Relaxed structures from a DFT study of Ir(CH2CHCH2)(CH2CHCH) adsorbed on Si-terminated IrSi(011) (axes b < a < c)

They can include metastable forms and reference structures, such as a clean host or a free molecule. Learned potentials proposed many of the starting structures, and made any amorphous part.

A slab (C6H9Ir49Si48), relaxed in rev-vdW-DF2 with the first 48 atoms held:
112
Lattice="13.176 0 0 -5.5698 11.9409 0 0 0 25" pbc="T T F"
Si 6.923 2.416 6
Si -0.296 2.818 6
Si 2.237 5.401 6
Si 8.194 5.803 6
Si -2.449 8.386 6
Si 3.507 8.788 6
Si 6.04 11.371 6
Si -1.179 11.774 6
Ir 0.398 0.6 6.788
Ir 4.62 2.107 6.788
Ir 8.888 3.585 6.788
Ir -0.066 5.092 6.788
Ir 4.201 6.571 6.788
Ir 8.423 8.078 6.788
Ir -0.485 9.556 6.788
Ir 3.737 11.063 6.788
Ir 6.696 0.194 7.05
Ir 10.963 1.672 7.05
Ir 2.009 3.179 7.05
Ir 6.277 4.657 7.05
Ir -2.677 6.164 7.05
Ir 1.59 7.643 7.05
Ir 5.812 9.15 7.05
Ir -3.096 10.628 7.05
Si 2.703 0.961 7.837
Si 8.66 1.364 7.837
Si 11.193 3.947 7.837
Si 3.973 4.349 7.837
Si 6.506 6.932 7.837
Si -0.713 7.334 7.837
Si 1.82 9.917 7.837
Si 7.777 10.319 7.837
Si 12.434 0.724 8.916
Si 5.215 1.126 8.916
Si 7.747 3.709 8.916
Si 0.528 4.111 8.916
Si 3.061 6.694 8.916
Si 9.018 7.096 8.916
Si -1.625 9.68 8.916
Si 4.331 10.082 8.916
Ir 10.131 0.415 9.704
Ir 1.222 1.894 9.704
Ir 5.444 3.401 9.704
Ir 9.712 4.879 9.704
Ir 0.758 6.386 9.704
Ir 5.025 7.864 9.704
Ir -3.929 9.371 9.704
Ir 0.339 10.849 9.704
Ir 7.523 1.5 9.91
Ir 2.837 4.492 9.91
Ir 7.113 5.953 9.91
Ir -1.854 7.488 9.874
Ir 2.415 8.935 9.92
Ir 6.655 10.478 9.935
Ir -2.259 11.924 9.914
Ir -1.372 2.979 9.959
Si 3.535 2.26 10.72
Si -1.171 5.288 10.656
Si 4.82 5.631 10.727
Si 7.317 8.237 10.707
Si 2.613 11.223 10.734
Si -4.524 11.578 10.744
Si 9.497 2.647 10.753
Si 0.125 8.606 10.762
Si 0.05 2.01 11.798
Si 6.121 2.446 11.894
Si 8.587 5.045 11.927
Si 1.36 5.46 11.869
Si 3.834 8.058 11.886
Si -3.274 8.434 11.873
Si -0.819 11.033 11.9
Si 5.173 11.403 11.868
Ir -2.53 6.189 12.419
Ir 2.106 3.206 12.47
Ir 5.916 9.171 12.527
Ir 6.811 0.231 12.574
Ir 6.251 4.784 12.563
Ir 1.529 7.747 12.612
Ir -3.142 10.77 12.627
Ir 10.939 1.757 12.677
Ir -0.542 4.165 12.664
Ir 7.968 7.253 12.747
Ir 4.158 1.29 12.783
Ir 8.365 2.84 12.791
Ir 3.627 5.808 12.762
Ir -1.062 8.786 12.802
Ir 3.261 10.241 12.78
Ir 7.389 11.766 12.762
Si 4.351 3.576 13.375
Si 5.615 6.973 13.384
Si 8.163 9.528 13.42
Si 0.924 9.946 13.425
Si 9.05 0.579 13.456
Si 1.864 1.009 13.457
Si 10.34 4.03 13.616
Si -0.432 6.526 13.599
Ir -0.048 2.077 14.488
C -0.052 4.986 14.635
H 1.025 4.958 14.858
C 10.832 4.146 15.446
C -0.815 4.034 15.459
H 11.503 0.195 15.856
H 10.512 5.098 15.909
H 10.358 3.328 16.011
H -4.777 11.797 15.967
C 12.135 1.047 16.116
C 0.369 0.839 16.197
H 2.291 1.843 16.207
C 1.212 1.986 16.313
H -0.434 3.964 16.49
H 11.661 1.8 16.75
H 0.935 2.814 16.967

A slab (C6H9Ir49Si48), relaxed in rev-vdW-DF2 with the first 48 atoms held:
112
Lattice="13.176 0 0 -5.5698 11.9409 0 0 0 25" pbc="T T F"
Si 6.923 2.416 6
Si -0.296 2.818 6
Si 2.237 5.401 6
Si 8.194 5.803 6
Si -2.449 8.386 6
Si 3.507 8.788 6
Si 6.04 11.371 6
Si -1.179 11.774 6
Ir 0.398 0.6 6.788
Ir 4.62 2.107 6.788
Ir 8.888 3.585 6.788
Ir -0.066 5.092 6.788
Ir 4.201 6.571 6.788
Ir 8.423 8.078 6.788
Ir -0.485 9.556 6.788
Ir 3.737 11.063 6.788
Ir 6.696 0.194 7.05
Ir 10.963 1.672 7.05
Ir 2.009 3.179 7.05
Ir 6.277 4.657 7.05
Ir -2.677 6.164 7.05
Ir 1.59 7.643 7.05
Ir 5.812 9.15 7.05
Ir -3.096 10.628 7.05
Si 2.703 0.961 7.837
Si 8.66 1.364 7.837
Si 11.193 3.947 7.837
Si 3.973 4.349 7.837
Si 6.506 6.932 7.837
Si -0.713 7.334 7.837
Si 1.82 9.917 7.837
Si 7.777 10.319 7.837
Si 12.434 0.724 8.916
Si 5.215 1.126 8.916
Si 7.747 3.709 8.916
Si 0.528 4.111 8.916
Si 3.061 6.694 8.916
Si 9.018 7.096 8.916
Si -1.625 9.68 8.916
Si 4.331 10.082 8.916
Ir 10.131 0.415 9.704
Ir 1.222 1.894 9.704
Ir 5.444 3.401 9.704
Ir 9.712 4.879 9.704
Ir 0.758 6.386 9.704
Ir 5.025 7.864 9.704
Ir -3.929 9.371 9.704
Ir 0.339 10.849 9.704
Ir 7.519 1.497 9.905
Ir 2.84 4.489 9.909
Ir 7.112 5.953 9.912
Ir -1.855 7.487 9.892
Ir 2.422 8.942 9.924
Ir -2.26 11.926 9.911
Ir -1.367 3.006 9.988
Ir 6.662 10.484 9.955
Si 3.541 2.257 10.717
Si 9.496 2.644 10.743
Si -1.185 5.296 10.684
Si 4.822 5.628 10.732
Si 7.319 8.234 10.715
Si 0.126 8.622 10.726
Si 2.617 11.224 10.729
Si -4.517 11.58 10.741
Si 0.038 2.014 11.778
Si 6.103 2.444 11.881
Si 8.581 5.032 11.913
Si 1.399 5.406 11.865
Si 3.856 8.049 11.879
Si -3.279 8.419 11.876
Si -0.825 11.051 11.882
Si 5.168 11.387 11.864
Ir 2.111 3.177 12.466
Ir -2.529 6.167 12.494
Ir 5.925 9.169 12.547
Ir 6.811 0.226 12.562
Ir 6.253 4.78 12.573
Ir 1.535 7.727 12.585
Ir -3.148 10.767 12.626
Ir 10.922 1.73 12.668
Ir 4.162 1.29 12.789
Ir 8.338 2.812 12.762
Ir -0.573 4.122 12.803
Ir 3.641 5.805 12.776
Ir 7.972 7.241 12.757
Ir -1.049 8.818 12.764
Ir 3.258 10.226 12.777
Ir 7.383 11.778 12.767
Si 1.862 0.998 13.443
Si 4.363 3.571 13.398
Si -0.38 6.572 13.358
Si 5.627 6.968 13.397
Si 8.167 9.523 13.422
Si 0.929 9.956 13.402
Si 9.034 0.569 13.456
Si 10.273 3.979 13.628
Ir -0.137 1.992 14.566
C -0.096 4.153 14.795
H 0.867 4.531 15.157
C 10.601 3.928 15.504
H 5.867 11.818 15.637
C -1.093 3.741 15.715
H -4.849 11.561 15.803
C 12.018 0.714 16.031
H 10.013 3.112 15.954
H 10.288 4.862 16.009
C 0.255 0.552 16.132
H 2.146 1.6 16.322
C 1.061 1.702 16.398
H 11.483 1.374 16.716
H -0.789 3.696 16.771
H 0.73 2.454 17.117

A slab (C6H9Ir49Si48), relaxed in rev-vdW-DF2 with the first 48 atoms held:
112
Lattice="13.176 0 0 -5.5698 11.9409 0 0 0 25" pbc="T T F"
Si 6.923 2.416 6
Si -0.296 2.818 6
Si 2.237 5.401 6
Si 8.194 5.803 6
Si -2.449 8.386 6
Si 3.507 8.788 6
Si 6.04 11.371 6
Si -1.179 11.774 6
Ir 0.398 0.6 6.788
Ir 4.62 2.107 6.788
Ir 8.888 3.585 6.788
Ir -0.066 5.092 6.788
Ir 4.201 6.571 6.788
Ir 8.423 8.078 6.788
Ir -0.485 9.556 6.788
Ir 3.737 11.063 6.788
Ir 6.696 0.194 7.05
Ir 10.963 1.672 7.05
Ir 2.009 3.179 7.05
Ir 6.277 4.657 7.05
Ir -2.677 6.164 7.05
Ir 1.59 7.643 7.05
Ir 5.812 9.15 7.05
Ir -3.096 10.628 7.05
Si 2.703 0.961 7.837
Si 8.66 1.364 7.837
Si 11.193 3.947 7.837
Si 3.973 4.349 7.837
Si 6.506 6.932 7.837
Si -0.713 7.334 7.837
Si 1.82 9.917 7.837
Si 7.777 10.319 7.837
Si 12.434 0.724 8.916
Si 5.215 1.126 8.916
Si 7.747 3.709 8.916
Si 0.528 4.111 8.916
Si 3.061 6.694 8.916
Si 9.018 7.096 8.916
Si -1.625 9.68 8.916
Si 4.331 10.082 8.916
Ir 10.131 0.415 9.704
Ir 1.222 1.894 9.704
Ir 5.444 3.401 9.704
Ir 9.712 4.879 9.704
Ir 0.758 6.386 9.704
Ir 5.025 7.864 9.704
Ir -3.929 9.371 9.704
Ir 0.339 10.849 9.704
Ir 7.522 1.499 9.913
Ir -1.381 2.974 9.917
Ir 2.853 4.5 9.937
Ir 7.118 5.965 9.914
Ir -1.868 7.455 9.901
Ir 2.434 8.949 9.885
Ir 6.639 10.461 9.92
Ir -2.256 11.928 9.904
Si 3.522 2.261 10.729
Si 9.501 2.649 10.747
Si 4.838 5.632 10.732
Si 7.316 8.242 10.746
Si 0.116 8.635 10.659
Si 2.615 11.223 10.746
Si -4.554 11.611 10.729
Si -1.187 5.251 10.759
Si 3.925 8.104 11.802
Si 0.075 2.13 11.889
Si 6.138 2.46 11.887
Si 8.583 5.107 11.901
Si 1.374 5.424 11.88
Si -3.272 8.417 11.878
Si -0.749 11.039 11.92
Si 5.227 11.432 11.89
Ir 1.627 7.727 12.4
Ir -3.085 10.764 12.538
Ir 6.846 0.219 12.591
Ir 10.951 1.818 12.6
Ir 2.154 3.233 12.564
Ir 6.249 4.821 12.6
Ir -2.523 6.222 12.592
Ir 5.949 9.223 12.598
Ir -1.014 8.767 12.674
Ir 4.195 1.3 12.782
Ir 8.357 2.858 12.8
Ir -0.5 4.32 12.809
Ir 3.621 5.851 12.799
Ir 7.977 7.294 12.812
Ir 3.296 10.232 12.807
Ir 7.482 11.814 12.787
Si 9.063 0.587 13.44
Si 1.857 1.021 13.389
Si 4.391 3.593 13.409
Si 10.336 4.025 13.432
Si 5.621 7.019 13.401
Si 8.207 9.583 13.41
Si -0.232 6.649 13.624
Si 0.95 9.868 13.568
Ir 3.088 7.881 14.662
C 1.441 9.27 15.267
C 0.198 6.897 15.468
C 1.238 7.955 15.808
H 3.934 5.419 15.871
H 0.547 5.926 15.864
H 5.644 7.255 15.859
H -0.734 7.13 16.021
H 1.826 10.018 15.968
H 4.835 9.613 16.107
C 3.634 6.416 16.202
C 4.613 7.456 16.176
C 4.153 8.793 16.34
H 1.49 7.901 16.879
H 2.858 6.42 16.969
H 3.412 9.008 17.115

A slab (C6H9Ir49Si48), relaxed in rev-vdW-DF2 with the first 48 atoms held:
112
Lattice="13.176 0 0 -5.5698 11.9409 0 0 0 25" pbc="T T F"
Si 6.923 2.416 6
Si -0.296 2.818 6
Si 2.237 5.401 6
Si 8.194 5.803 6
Si -2.449 8.386 6
Si 3.507 8.788 6
Si 6.04 11.371 6
Si -1.179 11.774 6
Ir 0.398 0.6 6.788
Ir 4.62 2.107 6.788
Ir 8.888 3.585 6.788
Ir -0.066 5.092 6.788
Ir 4.201 6.571 6.788
Ir 8.423 8.078 6.788
Ir -0.485 9.556 6.788
Ir 3.737 11.063 6.788
Ir 6.696 0.194 7.05
Ir 10.963 1.672 7.05
Ir 2.009 3.179 7.05
Ir 6.277 4.657 7.05
Ir -2.677 6.164 7.05
Ir 1.59 7.643 7.05
Ir 5.812 9.15 7.05
Ir -3.096 10.628 7.05
Si 2.703 0.961 7.837
Si 8.66 1.364 7.837
Si 11.193 3.947 7.837
Si 3.973 4.349 7.837
Si 6.506 6.932 7.837
Si -0.713 7.334 7.837
Si 1.82 9.917 7.837
Si 7.777 10.319 7.837
Si 12.434 0.724 8.916
Si 5.215 1.126 8.916
Si 7.747 3.709 8.916
Si 0.528 4.111 8.916
Si 3.061 6.694 8.916
Si 9.018 7.096 8.916
Si -1.625 9.68 8.916
Si 4.331 10.082 8.916
Ir 10.131 0.415 9.704
Ir 1.222 1.894 9.704
Ir 5.444 3.401 9.704
Ir 9.712 4.879 9.704
Ir 0.758 6.386 9.704
Ir 5.025 7.864 9.704
Ir -3.929 9.371 9.704
Ir 0.339 10.849 9.704
Ir 7.533 1.51 9.927
Ir -1.375 2.978 9.918
Ir 2.838 4.482 9.915
Ir 7.115 5.962 9.915
Ir -1.837 7.491 9.937
Ir 2.431 8.956 9.892
Ir 6.639 10.459 9.908
Ir -2.27 11.924 9.919
Si 4.817 5.634 10.729
Si 7.308 8.244 10.731
Si 0.133 8.638 10.725
Si 2.643 11.225 10.736
Si -4.561 11.609 10.743
Si 3.524 2.255 10.77
Si 9.518 2.651 10.751
Si -1.169 5.258 10.755
Si -3.288 8.457 11.848
Si -0.807 11.085 11.818
Si 0.101 2.145 11.882
Si 6.128 2.48 11.884
Si 8.607 5.112 11.884
Si 1.411 5.463 11.907
Si 3.907 8.088 11.862
Si 5.273 11.469 11.883
Ir 1.572 7.811 12.485
Ir 6.816 0.248 12.554
Ir 10.977 1.849 12.617
Ir 2.18 3.256 12.591
Ir 6.285 4.821 12.571
Ir -2.52 6.234 12.562
Ir 5.958 9.235 12.577
Ir -3.065 10.778 12.697
Ir 8.367 2.874 12.797
Ir -0.486 4.326 12.806
Ir 3.669 5.85 12.781
Ir 7.987 7.3 12.787
Ir -1.101 8.79 12.771
Ir 3.336 10.28 12.79
Ir 7.507 11.832 12.813
Ir 4.203 1.316 12.905
Si 9.074 0.627 13.397
Si 1.849 1.076 13.423
Si 4.42 3.624 13.437
Si 10.349 4.051 13.438
Si 5.647 7.014 13.408
Si 8.189 9.578 13.432
Si 1.106 9.895 13.459
Si -0.24 6.602 13.643
Ir -0.795 10.813 14.475
C -1.792 9.178 15.245
H -2.851 9.425 15.399
C -0.226 7.094 15.515
C -1.484 7.891 15.605
H 0.691 7.681 15.671
H 6.123 0.942 15.779
H -2.355 7.296 15.917
H 3.635 1.127 15.967
C 5.527 0.086 16.103
H 1.621 10.636 16.097
C 4.114 0.171 16.181
H -0.239 6.233 16.196
C 0.541 10.73 16.24
H -2.011 11.431 16.831
H 0.101 10.005 16.928
